Relaxed surfaces of V5Se2S6 (C2/m)

Miller indices refer to the conventional cell with roughly a = 11.4 Å, b = 6.8 Å, c = 8.1 Å, beta = 134.0°. A slab's termination, or an adsorbate's site, needn't be the most stable one. Unless it was free, the lattice is the bulk crystal's, which may come from another functional.

A (110) slab (12 S, 4 Se and 10 V atoms, net moment 18 μB), relaxed in r2SCAN:
26
Lattice="6.6961 0 0 1.9036 6.6224 0 0 0 23.1823" pbc="T T F"
Se 1.435 1.346 7.116
S 2.321 4.814 7.274
S 5.455 3.779 7.742
S 4.457 0.642 7.846
V 4.375 5.805 7.825
V 3.317 2.827 7.949
V 6.645 0.054 8.84
S 4.009 6.095 10.025
S 2.921 2.906 10.135
V 5.089 3.859 10.086
V 4.112 0.909 10.224
S 6.315 1.845 10.459
Se 7.209 5.257 10.503
S 4.059 0.817 12.723
Se 5.069 4.027 12.679
V 6.262 1.753 12.959
S 2.661 6.378 13.048
V 7.189 5.426 13.097
S 1.573 3.189 13.157
V 3.73 2.608 14.342
V 2.265 6.458 15.234
S 5.917 2.019 15.336
V 1.207 3.48 15.358
S 6.823 5.505 15.44
S 3.261 4.47 15.909
Se 2.244 1.316 16.066

A (010) slab (24 S, 8 Se and 20 V atoms, net moment 36 μB), relaxed in r2SCAN:
52
Lattice="8.1746 0 0 -0.3233 8.2733 0 0 0 28.483" pbc="T T F"
S 1.932 0.411 7.256
S 5.919 7.862 7.256
V 4.087 0 7.816
Se 7.996 2.541 8.769
Se -0.145 5.732 8.769
V 0 0 8.925
S 4.46 1.782 9.09
V 2.127 1.888 9.125
V 5.724 6.386 9.125
S 3.392 6.491 9.09
V 4.087 0 10.625
S 1.673 0.354 10.735
S 6.178 7.919 10.735
S 2.225 3.726 10.751
S 5.626 4.547 10.751
V -0.162 4.137 10.881
S 7.556 2.41 12.401
S 0.296 5.863 12.401
V 1.657 2.13 12.477
V 3.926 4.137 12.495
V 6.194 6.144 12.477
Se 4.228 1.625 12.557
Se 3.623 6.648 12.557
V -0.162 4.137 13.897
S 2.208 3.707 14.175
S 5.644 4.566 14.175
S 1.718 0.429 14.308
S 6.133 7.844 14.308
V 4.087 0 14.586
Se 7.872 2.512 15.926
Se -0.021 5.762 15.926
V 0 0 15.988
V 2.268 2.007 16.006
V 5.583 6.266 16.006
S 4.545 1.726 16.082
S 3.307 6.547 16.082
V 4.087 0 17.602
S 1.701 0.41 17.732
S 2.253 3.783 17.748
S 5.598 4.49 17.748
S 6.151 7.863 17.732
V -0.162 4.137 17.858
V 1.798 2.249 19.358
S 7.641 2.354 19.393
S 0.211 5.919 19.393
V 6.053 6.024 19.358
V 3.926 4.137 19.558
Se 4.104 1.595 19.714
Se 3.747 6.678 19.714
V -0.162 4.137 20.667
S 1.994 3.726 21.227
S 5.858 4.548 21.227
